Relaxed structures from a DFT study of Sn on Si's site in Si2N2O (Cmc21)

They can include metastable forms and reference structures, such as a clean host or a free molecule. Learned potentials proposed many of the starting structures, and made any amorphous part.

A periodic cell (N64O32Si63Sn), relaxed in HSE06:
160
Lattice="-4.4433 -8.2584 -9.7141 4.4433 8.2584 -9.7141 13.33 2.7528 0" pbc="T T T"
N 6.405 2.075 -17.756
N 11.377 2.076 -17.75
N 1.934 -0.674 -17.748
O 8.895 1.132 -17.274
O 13.326 3.907 -17.206
Si 1.572 0.834 -16.984
Si 7.327 0.826 -17.008
Si 10.463 0.809 -17.021
Si 11.75 3.587 -16.991
N 10.841 0.641 -15.358
N 2.49 -2.069 -15.323
N 1.986 0.694 -15.319
N 6.987 0.691 -15.327
N 2.515 3.431 -15.32
N 11.358 3.435 -15.313
N 6.384 3.451 -15.331
O 8.855 4.378 -14.96
O 0.013 -1.107 -14.868
O 4.501 1.589 -14.918
O 8.885 -1.174 -14.823
Si 10.456 -0.857 -14.577
Si 1.582 -0.81 -14.575
Si 7.324 -0.822 -14.565
Si 2.952 1.926 -14.591
Si 6.05 1.933 -14.59
Si 11.755 1.887 -14.617
Si 7.31 4.7 -14.599
Si 10.403 4.718 -14.641
N 11.427 1.903 -12.956
N 10.632 4.955 -12.98
N 2.483 -3.429 -12.899
N 6.385 -3.431 -12.891
N 1.97 -0.674 -12.904
N 6.943 -0.672 -12.896
N 10.795 -0.749 -12.893
N 2.759 2.062 -12.892
N 6.405 2.086 -12.911
N 7.015 4.837 -12.907
N 15.303 7.555 -12.885
O 13.624 4.203 -12.553
O -0.009 -4.37 -12.382
O 4.447 -1.604 -12.379
O 8.902 1.142 -12.369
O 4.515 4.018 -12.357
O 8.829 6.828 -12.298
Si 1.747 0.873 -12.175
Si -1.577 -4.711 -12.139
Si 1.567 -4.676 -12.142
Si 2.875 -1.929 -12.145
Si 6.02 -1.919 -12.142
Si 7.324 0.837 -12.146
Si 10.466 0.764 -12.138
Si 2.962 3.6 -12.14
Si 6.069 3.605 -12.15
Sn 11.846 3.656 -12.13
Si 7.286 6.363 -12.135
Si 10.383 6.416 -12.139
N -1.948 -4.841 -10.464
N 1.946 -4.828 -10.471
N 6.922 -4.827 -10.469
N 2.489 -2.075 -10.477
N 6.395 -2.069 -10.471
N 2 0.677 -10.485
N 6.948 0.685 -10.478
N 10.851 0.665 -10.455
N 2.528 3.43 -10.48
N 6.427 3.429 -10.478
N 6.894 6.182 -10.47
N 10.845 6.174 -10.479
N 11.388 8.936 -10.47
N 15.279 8.932 -10.467
N 11.39 3.436 -10.234
O 4.438 -3.891 -9.955
O 8.891 -1.152 -9.953
O 0.002 -1.129 -9.969
O 13.338 7.094 -9.954
O 0.004 -6.663 -9.943
O 4.468 1.615 -9.938
O 8.876 4.401 -9.938
O 4.428 7.125 -9.947
Si -1.571 -6.347 -9.708
Si 1.576 -6.338 -9.712
Si 2.864 -3.58 -9.716
Si 6.011 -3.577 -9.717
Si 1.58 -0.82 -9.73
Si 7.32 -0.822 -9.724
Si 10.463 -0.843 -9.702
Si 2.896 1.927 -9.709
Si 6.04 1.931 -9.715
Si 7.3 4.692 -9.707
Si 5.998 7.434 -9.704
Si 11.766 7.424 -9.715
Si 14.915 7.414 -9.727
Si 16.187 10.187 -9.71
Si 11.762 1.888 -9.634
Si 10.434 4.707 -9.639
N 1.935 -0.672 -8.053
N 6.933 -0.663 -8.06
N 15.29 7.564 -8.057
N -1.952 -6.19 -8.039
N 2.483 -3.425 -8.048
N 6.392 -3.427 -8.047
N 10.83 -0.694 -8.028
N 11.411 2.032 -7.964
N 2.491 2.068 -8.046
N 6.413 2.085 -8.044
N 6.929 4.837 -8.036
N 10.797 4.837 -7.974
N 11.377 7.575 -8.041
O 4.432 -1.596 -7.552
O -0.001 -4.365 -7.54
O 8.894 1.14 -7.525
O 4.446 3.888 -7.527
O 13.316 3.915 -7.516
O 8.874 6.682 -7.516
Si -1.569 -4.686 -7.282
Si 1.571 -4.675 -7.291
Si 2.86 -1.914 -7.298
Si 6.009 -1.905 -7.318
Si 1.559 0.832 -7.29
Si 7.32 0.834 -7.288
Si 2.874 3.572 -7.287
Si 6.019 3.584 -7.283
Si 11.747 3.58 -7.261
Si 7.304 6.344 -7.279
Si 10.442 6.357 -7.253
Si 10.454 0.803 -7.249
N 6.391 -2.044 -5.658
N 2.476 -2.053 -5.626
N 1.94 0.679 -5.618
N 6.951 0.688 -5.616
N 10.812 0.666 -5.579
N 2.501 3.415 -5.615
N 6.388 3.436 -5.611
N 11.369 3.438 -5.591
N 10.816 6.207 -5.586
O 8.886 -1.168 -5.069
O -0.023 -1.147 -5.123
O 4.451 1.593 -5.096
O 8.879 4.365 -5.089
Si 1.544 -0.823 -4.866
Si 7.312 -0.825 -4.86
Si 2.877 1.907 -4.858
Si 6.022 1.925 -4.857
Si 7.306 4.682 -4.856
Si 10.461 -0.851 -4.835
Si 11.741 1.922 -4.849
Si 10.449 4.687 -4.846
N 1.886 -0.691 -3.188
N 6.919 -0.653 -3.191
N 2.505 2.04 -3.183
N 6.403 2.083 -3.186
N 11.386 2.067 -3.174
O 8.899 1.13 -2.673
O 13.318 3.922 -2.653
Si 1.555 0.822 -2.426
Si 7.322 0.839 -2.43
Si 10.471 0.813 -2.426
Si 11.749 3.581 -2.424
N 1.946 0.674 -0.755

A periodic cell (N64O32Si63Sn, charge -2), relaxed in HSE06:
160
Lattice="-4.4433 -8.2584 -9.7141 4.4433 8.2584 -9.7141 13.33 2.7528 0" pbc="T T T"
N 1.936 -0.68 -17.798
N 11.372 2.077 -17.765
N 6.386 2.068 -17.748
O 8.879 1.132 -17.282
O 13.355 3.893 -17.196
Si 1.62 0.82 -17.019
Si 7.313 0.821 -17
Si 10.454 0.828 -17.002
Si 11.777 3.575 -16.984
N 2.198 0.622 -15.457
N 2.414 -2.025 -15.284
N 6.969 0.69 -15.318
N 10.783 0.681 -15.334
N 2.491 3.429 -15.339
N 6.425 3.446 -15.331
N 11.34 3.416 -15.343
O -0.04 -1.286 -15.045
O 8.887 4.402 -14.852
O 8.881 -1.182 -14.811
O 4.501 1.678 -14.791
Si 7.322 -0.824 -14.558
Si 10.451 -0.823 -14.575
Si 2.906 1.913 -14.593
Si 6.065 1.947 -14.558
Si 11.786 1.906 -14.582
Si 7.327 4.702 -14.583
Si 10.467 4.685 -14.579
Si 1.388 -0.636 -14.491
O 0.486 0.729 -13.746
N 2.53 -3.468 -12.872
N 6.403 -3.43 -12.897
N 2.007 -0.754 -12.858
N 6.966 -0.667 -12.882
N 10.821 -0.701 -12.902
N 11.491 1.998 -12.919
N 2.552 2.072 -12.908
N 6.446 2.092 -12.889
N 6.954 4.84 -12.909
N 10.798 4.906 -12.943
N 15.292 7.566 -12.891
O 0.006 -4.372 -12.377
O 8.932 1.152 -12.357
O 4.469 3.924 -12.374
O 4.484 -1.632 -12.348
Si 1.48 0.811 -12.305
O 8.86 6.723 -12.333
Si -1.574 -4.676 -12.159
Si 10.529 0.852 -12.15
Si 1.583 -4.68 -12.136
Si 2.907 -1.953 -12.128
Si 6.049 -1.921 -12.133
Si 7.363 0.843 -12.128
Si 2.896 3.559 -12.149
Si 6.039 3.595 -12.137
Sn 12.289 3.78 -12.068
Si 7.298 6.348 -12.144
Si 10.431 6.346 -12.14
N -1.95 -4.829 -10.489
N 1.957 -4.836 -10.46
N 6.927 -4.826 -10.479
N 2.507 -2.088 -10.453
N 6.42 -2.072 -10.463
N 1.97 0.67 -10.533
N 6.952 0.694 -10.462
N 10.863 0.663 -10.46
N 2.501 3.433 -10.479
N 6.393 3.444 -10.461
N 6.882 6.186 -10.49
N 10.834 6.17 -10.461
N 11.382 8.931 -10.459
N 15.269 8.935 -10.472
N 11.296 3.397 -10.27
O 0.002 -6.656 -9.967
O 4.421 7.132 -9.984
O 4.452 -3.9 -9.93
O -0.006 -1.134 -9.935
O 8.893 -1.148 -9.939
O 4.45 1.618 -9.935
O 8.84 4.429 -9.919
O 13.323 7.107 -9.935
Si 1.579 -0.806 -9.758
Si 2.853 1.899 -9.752
Si -1.573 -6.332 -9.738
Si 1.573 -6.34 -9.709
Si 2.873 -3.584 -9.705
Si 6.027 -3.577 -9.709
Si 7.324 -0.816 -9.709
Si 10.471 -0.828 -9.719
Si 6.019 1.937 -9.705
Si 11.742 1.915 -9.652
Si 7.274 4.71 -9.687
Si 10.42 4.67 -9.66
Si 5.994 7.438 -9.73
Si 11.744 7.414 -9.702
Si 14.903 7.42 -9.721
Si 16.183 10.185 -9.717
N -1.955 -6.169 -8.084
N 1.944 -0.672 -8.063
N 2.467 2.072 -8.069
N 15.282 7.58 -8.053
N 2.49 -3.436 -8.036
N 6.424 -3.428 -8.048
N 6.926 -0.664 -8.046
N 10.834 -0.689 -8.04
N 11.408 2.028 -7.961
N 6.406 2.09 -8.034
N 10.775 4.836 -7.977
N 6.898 4.857 -8.02
N 11.353 7.573 -8.029
O 0.002 -4.363 -7.513
O 4.442 -1.619 -7.542
O 8.887 1.131 -7.508
O 4.432 3.869 -7.531
O 13.303 3.909 -7.506
O 8.843 6.679 -7.483
Si -1.577 -4.686 -7.293
Si 1.575 -4.679 -7.279
Si 2.861 -1.914 -7.305
Si 6.021 -1.924 -7.297
Si 1.551 0.831 -7.308
Si 7.309 0.836 -7.277
Si 10.457 0.804 -7.256
Si 2.857 3.571 -7.302
Si 6.008 3.597 -7.268
Si 11.726 3.581 -7.273
Si 10.408 6.349 -7.249
Si 7.257 6.37 -7.215
N 2.48 -2.056 -5.63
N 6.4 -2.061 -5.64
N 1.942 0.686 -5.632
N 6.934 0.686 -5.606
N 10.819 0.666 -5.584
N 2.483 3.431 -5.628
N 6.384 3.444 -5.599
N 11.351 3.439 -5.594
N 10.814 6.21 -5.582
O -0.017 -1.132 -5.106
O 8.879 -1.147 -5.068
O 4.442 1.607 -5.098
O 8.857 4.398 -5.093
Si 1.558 -0.817 -4.875
Si 2.866 1.928 -4.874
Si 6.017 1.936 -4.85
Si 11.737 1.928 -4.857
Si 7.27 4.746 -4.856
Si 10.459 -0.851 -4.843
Si 7.302 -0.83 -4.849
Si 10.428 4.692 -4.848
N 1.93 -0.677 -3.204
N 6.92 -0.663 -3.178
N 2.494 2.068 -3.201
N 6.385 2.065 -3.174
N 11.376 2.067 -3.181
O 8.886 1.137 -2.662
O 13.325 3.9 -2.674
Si 1.569 0.831 -2.446
Si 7.309 0.827 -2.421
Si 10.46 0.814 -2.43
Si 11.753 3.577 -2.433
N 1.948 0.682 -0.78

A periodic cell (N64O32Si63Sn), relaxed in DD-r2SCAN (31.1% exact exchange):
160
Lattice="-4.4162 -8.2106 -9.6588 4.4162 8.2106 -9.6588 13.2486 2.7369 0" pbc="T T T"
N 6.36 2.059 -17.652
N 1.916 -0.674 -17.644
N 11.311 2.061 -17.646
O 8.841 1.125 -17.178
O 13.244 3.885 -17.109
Si 1.56 0.828 -16.886
Si 7.283 0.82 -16.91
Si 10.398 0.803 -16.923
Si 11.678 3.565 -16.892
N 10.769 0.637 -15.267
N 2.48 -2.057 -15.233
N 1.969 0.69 -15.228
N 6.95 0.688 -15.237
N 2.505 3.411 -15.23
N 6.339 3.432 -15.241
N 11.292 3.415 -15.222
O 8.8 4.349 -14.879
O 0.013 -1.104 -14.787
O 4.475 1.575 -14.836
O 8.83 -1.172 -14.742
Si 10.337 4.689 -14.556
Si 10.391 -0.855 -14.492
Si 1.571 -0.808 -14.492
Si 7.28 -0.82 -14.482
Si 2.936 1.912 -14.507
Si 6.013 1.92 -14.506
Si 11.684 1.873 -14.532
Si 7.266 4.671 -14.515
N 11.364 1.889 -12.879
N 10.559 4.922 -12.903
N 2.472 -3.413 -12.823
N 6.34 -3.415 -12.814
N 1.951 -0.673 -12.828
N 6.906 -0.671 -12.82
N 10.723 -0.748 -12.816
N 2.748 2.046 -12.816
N 6.361 2.071 -12.835
N 6.978 4.806 -12.832
N 15.205 7.507 -12.809
O 13.54 4.177 -12.481
O -0.01 -4.344 -12.314
O 4.418 -1.594 -12.311
O 8.848 1.137 -12.302
O 4.488 3.997 -12.289
O 8.773 6.792 -12.228
Si -1.568 -4.685 -12.069
Si 1.556 -4.65 -12.072
Si 2.857 -1.919 -12.075
Si 5.981 -1.908 -12.071
Si 7.28 0.831 -12.076
Si 10.402 0.759 -12.068
Si 1.737 0.868 -12.105
Si 2.946 3.579 -12.07
Si 6.031 3.583 -12.08
Sn 11.774 3.636 -12.062
Si 7.241 6.326 -12.064
Si 10.317 6.379 -12.069
N -1.931 -4.813 -10.401
N 1.928 -4.8 -10.408
N 6.883 -4.799 -10.407
N 2.478 -2.063 -10.415
N 6.35 -2.056 -10.409
N 1.982 0.674 -10.423
N 6.911 0.682 -10.416
N 10.779 0.661 -10.393
N 2.518 3.411 -10.417
N 6.382 3.409 -10.415
N 6.855 6.146 -10.407
N 10.773 6.139 -10.417
N 11.324 8.884 -10.408
N 15.18 8.881 -10.405
N 11.324 3.416 -10.175
O 0.003 -6.629 -9.888
O 4.409 -3.872 -9.9
O 0.001 -1.125 -9.914
O 8.836 -1.15 -9.899
O 4.441 1.601 -9.883
O 8.821 4.373 -9.884
O 13.256 7.048 -9.899
O 4.399 7.08 -9.893
Si -1.561 -6.313 -9.652
Si 1.566 -6.304 -9.656
Si 2.846 -3.561 -9.66
Si 5.972 -3.559 -9.66
Si 1.569 -0.817 -9.674
Si 7.275 -0.82 -9.668
Si 2.879 1.913 -9.652
Si 6.003 1.917 -9.659
Si 7.255 4.662 -9.65
Si 11.694 7.378 -9.658
Si 14.823 7.369 -9.67
Si 16.087 10.125 -9.654
Si 10.398 -0.841 -9.646
Si 11.69 1.875 -9.579
Si 10.369 4.677 -9.583
Si 5.959 7.389 -9.647
N -1.936 -6.159 -7.99
N 2.472 -3.409 -7.999
N 6.347 -3.411 -7.998
N 1.917 -0.672 -8.005
N 6.896 -0.663 -8.012
N 10.758 -0.694 -7.979
N 2.48 2.053 -7.997
N 6.369 2.069 -7.996
N 6.892 4.805 -7.987
N 11.312 7.528 -7.993
N 15.191 7.516 -8.008
N 11.345 2.017 -7.917
N 10.725 4.805 -7.926
O -0.001 -4.341 -7.5
O 4.404 -1.586 -7.511
O 8.839 1.134 -7.485
O 4.418 3.865 -7.487
O 13.233 3.893 -7.475
O 8.819 6.644 -7.476
Si 2.842 -1.903 -7.255
Si 5.97 -1.895 -7.275
Si -1.559 -4.66 -7.24
Si 1.56 -4.649 -7.249
Si 1.548 0.826 -7.247
Si 7.276 0.828 -7.246
Si 10.389 0.798 -7.207
Si 2.857 3.55 -7.244
Si 5.981 3.562 -7.24
Si 11.675 3.559 -7.218
Si 7.259 6.307 -7.237
Si 10.376 6.319 -7.211
N 2.464 -2.041 -5.591
N 6.346 -2.032 -5.623
N 1.922 0.676 -5.584
N 6.914 0.684 -5.582
N 2.491 3.395 -5.58
N 6.343 3.416 -5.577
N 11.304 3.418 -5.556
N 10.744 6.172 -5.552
N 10.74 0.662 -5.544
O -0.024 -1.144 -5.097
O 4.424 1.579 -5.069
O 8.823 4.336 -5.063
O 8.831 -1.166 -5.043
Si 1.532 -0.821 -4.837
Si 7.268 -0.823 -4.831
Si 10.396 -0.849 -4.807
Si 2.859 1.893 -4.829
Si 5.984 1.911 -4.828
Si 11.668 1.908 -4.821
Si 7.261 4.653 -4.827
Si 10.383 4.657 -4.817
N 1.867 -0.691 -3.167
N 6.88 -0.654 -3.17
N 2.494 2.024 -3.163
N 6.359 2.067 -3.165
N 11.321 2.051 -3.153
O 8.844 1.122 -2.661
O 13.236 3.901 -2.64
Si 1.544 0.816 -2.411
Si 7.278 0.832 -2.415
Si 10.406 0.806 -2.411
Si 11.677 3.56 -2.409
N 1.928 0.67 -0.748

A periodic cell (N64O32Si63Sn, charge -2), relaxed in DD-r2SCAN (31.1% exact exchange):
160
Lattice="-4.4162 -8.2106 -9.6588 4.4162 8.2106 -9.6588 13.2486 2.7369 0" pbc="T T T"
N 1.92 -0.681 -17.696
N 11.31 2.059 -17.664
N 6.344 2.05 -17.647
O 8.827 1.123 -17.189
O 13.276 3.869 -17.097
Si 1.612 0.812 -16.922
Si 7.272 0.812 -16.905
Si 10.391 0.819 -16.907
Si 11.707 3.551 -16.889
N 2.182 0.617 -15.368
N 2.483 3.407 -15.251
N 11.274 3.393 -15.257
N 2.405 -2.017 -15.197
N 6.936 0.684 -15.231
N 10.714 0.674 -15.247
N 6.385 3.424 -15.243
O -0.039 -1.279 -14.964
O 8.834 4.372 -14.769
O 8.829 -1.183 -14.731
O 4.479 1.663 -14.711
Si 7.281 -0.825 -14.477
Si 10.389 -0.824 -14.493
Si 2.894 1.896 -14.511
Si 6.032 1.931 -14.476
Si 11.714 1.89 -14.502
Si 7.284 4.671 -14.501
Si 10.405 4.653 -14.496
Si 1.378 -0.635 -14.409
O 0.477 0.722 -13.669
N 10.734 4.872 -12.869
N 2.522 -3.453 -12.798
N 6.36 -3.416 -12.823
N 1.987 -0.756 -12.783
N 6.931 -0.669 -12.809
N 10.753 -0.702 -12.828
N 11.43 1.98 -12.846
N 2.54 2.053 -12.836
N 6.406 2.074 -12.815
N 6.916 4.807 -12.835
N 15.196 7.516 -12.818
O 0.009 -4.348 -12.312
O 4.457 -1.622 -12.284
O 8.881 1.143 -12.292
O 4.443 3.895 -12.31
O 8.808 6.68 -12.269
Si 1.468 0.805 -12.233
Si -1.561 -4.652 -12.091
Si 1.575 -4.656 -12.068
Si 2.89 -1.944 -12.06
Si 6.012 -1.912 -12.066
Si 7.322 0.835 -12.061
Si 10.467 0.845 -12.082
Si 2.88 3.534 -12.082
Si 6.003 3.57 -12.069
Si 7.256 6.308 -12.076
Si 10.369 6.305 -12.072
Sn 12.216 3.756 -12.004
N 1.962 0.662 -10.471
N -1.93 -4.804 -10.429
N 1.942 -4.81 -10.4
N 6.892 -4.8 -10.419
N 2.499 -2.079 -10.393
N 6.376 -2.062 -10.403
N 6.918 0.688 -10.402
N 10.794 0.656 -10.4
N 2.493 3.41 -10.419
N 6.351 3.423 -10.402
N 6.848 6.149 -10.43
N 10.765 6.133 -10.401
N 11.32 8.877 -10.399
N 15.173 8.881 -10.412
N 11.233 3.375 -10.216
O 0.005 -6.625 -9.915
O 4.427 -3.885 -9.879
O -0.003 -1.132 -9.881
O 8.841 -1.148 -9.888
O 4.427 1.603 -9.882
O 8.788 4.397 -9.868
O 4.396 7.084 -9.933
O 13.244 7.06 -9.882
Si -1.561 -6.3 -9.684
Si 1.565 -6.308 -9.655
Si 2.859 -3.568 -9.651
Si 5.992 -3.561 -9.655
Si 1.572 -0.807 -9.703
Si 7.283 -0.816 -9.655
Si 10.408 -0.829 -9.665
Si 2.841 1.882 -9.698
Si 5.986 1.922 -9.651
Si 5.959 7.391 -9.676
Si 14.814 7.371 -9.667
Si 16.087 10.121 -9.664
Si 11.673 1.9 -9.6
Si 10.357 4.637 -9.609
Si 7.232 4.679 -9.633
Si 11.676 7.366 -9.648
N -1.935 -6.139 -8.038
N 2.483 -3.423 -7.99
N 6.383 -3.414 -8.003
N 1.93 -0.674 -8.016
N 6.891 -0.666 -8
N 10.766 -0.691 -7.994
N 2.46 2.054 -8.022
N 6.366 2.072 -7.987
N 6.863 4.824 -7.974
N 11.291 7.523 -7.983
N 15.186 7.53 -8.007
N 11.344 2.012 -7.917
N 10.706 4.802 -7.933
O 0.005 -4.34 -7.475
O 4.417 -1.613 -7.503
O 8.836 1.122 -7.471
O 4.407 3.844 -7.494
O 13.223 3.885 -7.468
O 8.791 6.638 -7.444
Si -1.563 -4.663 -7.253
Si 2.847 -1.907 -7.264
Si 5.986 -1.916 -7.257
Si 1.543 0.823 -7.268
Si 2.843 3.547 -7.262
Si 1.568 -4.656 -7.239
Si 7.269 0.828 -7.237
Si 10.396 0.796 -7.217
Si 5.973 3.573 -7.228
Si 11.657 3.557 -7.233
Si 7.215 6.33 -7.175
Si 10.345 6.308 -7.21
N 6.359 -2.051 -5.607
N 2.471 -2.046 -5.597
N 1.927 0.68 -5.599
N 6.9 0.68 -5.574
N 10.75 0.659 -5.553
N 2.477 3.409 -5.595
N 6.341 3.421 -5.566
N 11.288 3.417 -5.562
N 10.745 6.171 -5.551
O -0.015 -1.131 -5.082
O 4.418 1.591 -5.074
O 8.804 4.367 -5.069
O 8.828 -1.146 -5.045
Si 10.397 -0.852 -4.818
Si 1.549 -0.817 -4.848
Si 7.261 -0.83 -4.823
Si 2.852 1.912 -4.848
Si 5.982 1.92 -4.824
Si 11.668 1.912 -4.831
Si 7.228 4.714 -4.829
Si 10.365 4.66 -4.822
N 1.916 -0.678 -3.185
N 6.885 -0.665 -3.16
N 6.343 2.047 -3.156
N 11.314 2.049 -3.162
N 2.487 2.051 -3.182
O 8.834 1.128 -2.652
O 13.245 3.877 -2.665
Si 1.561 0.824 -2.434
Si 7.268 0.819 -2.408
Si 10.398 0.805 -2.418
Si 11.683 3.554 -2.421
N 1.932 0.677 -0.775

A periodic cell (N64O32Si63Sn), relaxed in r2SCAN:
160
Lattice="-4.4423 -8.2515 -9.7119 4.4423 8.2515 -9.7119 13.327 2.7505 0" pbc="T T T"
N 1.92 -0.68 -17.737
N 6.39 2.068 -17.746
N 11.386 2.069 -17.74
O 8.893 1.149 -17.281
O 13.323 3.922 -17.211
Si 1.569 0.834 -16.977
Si 7.328 0.826 -17.002
Si 10.457 0.809 -17.015
Si 11.749 3.584 -16.984
N 2.503 -2.065 -15.314
N 10.824 0.642 -15.348
N 1.975 0.695 -15.309
N 6.999 0.694 -15.318
N 2.528 3.43 -15.31
N 11.366 3.433 -15.302
N 6.368 3.452 -15.322
O 8.852 4.352 -14.969
O 0.014 -1.125 -14.881
O 4.502 1.565 -14.926
O 8.882 -1.196 -14.831
Si 10.449 -0.861 -14.57
Si 1.579 -0.813 -14.571
Si 7.324 -0.826 -14.56
Si 2.957 1.92 -14.585
Si 6.047 1.928 -14.584
Si 11.755 1.881 -14.611
Si 7.311 4.692 -14.593
Si 10.395 4.708 -14.634
N 10.607 4.941 -12.969
N 2.494 -3.431 -12.89
N 6.369 -3.433 -12.881
N 10.777 -0.754 -12.883
N 1.952 -0.677 -12.895
N 6.954 -0.676 -12.887
N 11.445 1.891 -12.946
N 2.776 2.053 -12.883
N 6.392 2.08 -12.902
N 7.026 4.828 -12.899
N 15.288 7.542 -12.876
O 13.628 4.233 -12.569
O -0.01 -4.349 -12.391
O 4.444 -1.583 -12.389
O 8.901 1.161 -12.378
O 4.514 4.035 -12.365
O 8.825 6.844 -12.305
Si 1.744 0.877 -12.171
Si -1.576 -4.706 -12.134
Si 1.562 -4.671 -12.137
Si 2.875 -1.926 -12.141
Si 6.014 -1.916 -12.137
Si 7.325 0.837 -12.141
Si 10.462 0.765 -12.132
Si 2.966 3.598 -12.136
Si 6.065 3.603 -12.145
Sn 11.855 3.658 -12.127
Si 7.287 6.359 -12.13
Si 10.376 6.41 -12.134
N -1.936 -4.835 -10.456
N 1.932 -4.822 -10.463
N 6.933 -4.821 -10.461
N 2.501 -2.07 -10.469
N 6.379 -2.064 -10.463
N 1.982 0.681 -10.478
N 6.959 0.687 -10.47
N 2.541 3.43 -10.471
N 6.411 3.428 -10.469
N 6.905 6.179 -10.461
N 10.829 6.171 -10.471
N 11.398 8.93 -10.462
N 15.262 8.927 -10.459
N 10.835 0.666 -10.446
N 11.402 3.435 -10.223
O 0.003 -6.68 -9.952
O 4.436 -3.91 -9.963
O 0.001 -1.151 -9.975
O 8.887 -1.174 -9.962
O 4.426 7.096 -9.956
O 13.335 7.066 -9.963
O 4.466 1.589 -9.946
O 8.874 4.373 -9.947
Si -1.569 -6.346 -9.704
Si 1.573 -6.337 -9.708
Si 2.865 -3.58 -9.712
Si 6.006 -3.578 -9.712
Si 1.576 -0.823 -9.726
Si 7.32 -0.826 -9.72
Si 10.456 -0.847 -9.698
Si 2.897 1.921 -9.704
Si 6.035 1.925 -9.711
Si 7.301 4.683 -9.702
Si 5.993 7.424 -9.699
Si 11.765 7.413 -9.71
Si 14.909 7.404 -9.723
Si 16.185 10.174 -9.705
Si 11.761 1.882 -9.63
Si 10.428 4.697 -9.635
N 6.944 -0.668 -8.052
N -1.939 -6.191 -8.031
N 2.494 -3.427 -8.04
N 6.378 -3.429 -8.039
N 1.922 -0.676 -8.046
N 10.813 -0.7 -8.019
N 11.419 2.024 -7.957
N 2.502 2.061 -8.038
N 6.398 2.077 -8.036
N 6.94 4.827 -8.028
N 10.78 4.827 -7.966
N 11.387 7.563 -8.033
N 15.273 7.552 -8.049
O -0.002 -4.344 -7.55
O 4.431 -1.577 -7.561
O 8.891 1.158 -7.534
O 4.444 3.902 -7.537
O 13.312 3.929 -7.524
O 8.871 6.695 -7.526
Si -1.567 -4.681 -7.279
Si 1.567 -4.67 -7.288
Si 2.861 -1.911 -7.294
Si 6.004 -1.903 -7.314
Si 1.555 0.832 -7.286
Si 7.32 0.834 -7.284
Si 2.875 3.57 -7.283
Si 6.015 3.582 -7.279
Si 11.746 3.578 -7.257
Si 7.305 6.34 -7.276
Si 10.448 0.804 -7.245
Si 10.436 6.352 -7.25
N 2.487 -2.049 -5.619
N 6.375 -2.041 -5.65
N 1.926 0.681 -5.611
N 6.962 0.689 -5.609
N 10.796 0.667 -5.572
N 2.513 3.414 -5.608
N 6.373 3.435 -5.604
N 11.379 3.437 -5.583
N 10.799 6.205 -5.579
O -0.024 -1.168 -5.134
O 8.883 -1.189 -5.08
O 4.449 1.57 -5.106
O 8.876 4.339 -5.099
Si 1.539 -0.827 -4.863
Si 7.312 -0.83 -4.857
Si 2.878 1.901 -4.854
Si 6.018 1.918 -4.854
Si 7.306 4.674 -4.852
Si 10.456 -0.855 -4.832
Si 11.74 1.916 -4.846
Si 10.443 4.679 -4.842
N 1.871 -0.697 -3.181
N 6.929 -0.661 -3.184
N 2.517 2.032 -3.177
N 6.388 2.075 -3.179
N 11.395 2.059 -3.168
O 8.896 1.144 -2.684
O 13.314 3.937 -2.664
Si 1.551 0.822 -2.423
Si 7.323 0.837 -2.427
Si 10.465 0.812 -2.423
Si 11.748 3.579 -2.421
N 1.932 0.675 -0.749
